Relaxed crystal structures

Mn2N (P4/mmm), relaxed in r2SCAN:
{"group": "P4/mmm", "cell": {"a": 2.946, "c": 3.909}, "sites": [["Mn", "1a", 0, 0, 0], ["Mn", "1d", 0.5, 0.5, 0.5], ["N", "1b", 0, 0, 0.5]]}

Mn6Ir2N (P4/mmm), relaxed in r2SCAN:
{"group": "P4/mmm", "cell": {"a": 3.903, "c": 7.663}, "sites": [["Mn", "2f", 0, 0.5, 0], ["Mn", "2e", 0, 0.5, 0.5], ["Mn", "2h", 0.5, 0.5, 0.2594], ["Ir", "2g", 0, 0, 0.2636], ["N", "1c", 0.5, 0.5, 0]]}

Mn6Ir2N (P4/mmm), relaxed in r2SCAN:
{"group": "P4/mmm", "cell": {"a": 5.483, "c": 3.85}, "sites": [["Mn", "4j", 0.2572, 0.2572, 0], ["Mn", "1b", 0, 0, 0.5], ["Mn", "1d", 0.5, 0.5, 0.5], ["Ir", "2e", 0, 0.5, 0.5], ["N", "1a", 0, 0, 0]]}

Mn5Ir3N (P4/mmm), relaxed in r2SCAN:
{"group": "P4/mmm", "cell": {"a": 5.483, "c": 3.791}, "sites": [["Mn", "4j", 0.2603, 0.2603, 0], ["Mn", "1b", 0, 0, 0.5], ["Ir", "1d", 0.5, 0.5, 0.5], ["Ir", "2e", 0, 0.5, 0.5], ["N", "1a", 0, 0, 0]]}

Mn4WN5 (I-4), relaxed in r2SCAN:
{"group": "I-4", "cell": {"a": 7.283, "c": 4.564}, "sites": [["Mn", "8g", 0.1931, 0.4007, 0.0035], ["W", "2a", 0, 0, 0], ["N", "2c", 0, 0.5, 0.25], ["N", "8g", 0.188, 0.9047, 0.239]]}

Mn4WN5 (P63/mmc), relaxed in r2SCAN:
{"group": "P6_3/mmc", "cell": {"a": 2.943, "c": 25.456}, "sites": [["Mn", "4f", "1/3", "2/3", 0.0476], ["Mn", "4e", 0, 0, 0.1423], ["W", "2d", "2/3", "1/3", 0.25], ["N", "2a", 0, 0, 0], ["N", "4f", "2/3", "1/3", 0.0941], ["N", "4f", "1/3", "2/3", 0.1996]]}

Mn4WN5 (P21), relaxed in r2SCAN:
{"group": "P2_1", "cell": {"a": 5.638, "b": 5.361, "c": 8.63, "beta": 108.46}, "sites": [["W", "2a", 0.2706, 0, 0.204], ["Mn", "2a", 0.4503, -0.0015, 0.6034], ["Mn", "2a", 0.6825, -0.0033, 0.0101], ["Mn", "2a", 0.8737, 0.0033, 0.4126], ["Mn", "2a", 0.0738, -0.0105, 0.8028], ["N", "2a", 0.2669, 0.3489, 0.1997], ["N", "2a", 0.4748, 0.3895, 0.6098], ["N", "2a", 0.6652, 0.3822, 0.984], ["N", "2a", 0.8808, 0.3589, 0.4028], ["N", "2a", 0.0386, 0.3739, 0.7879]]}
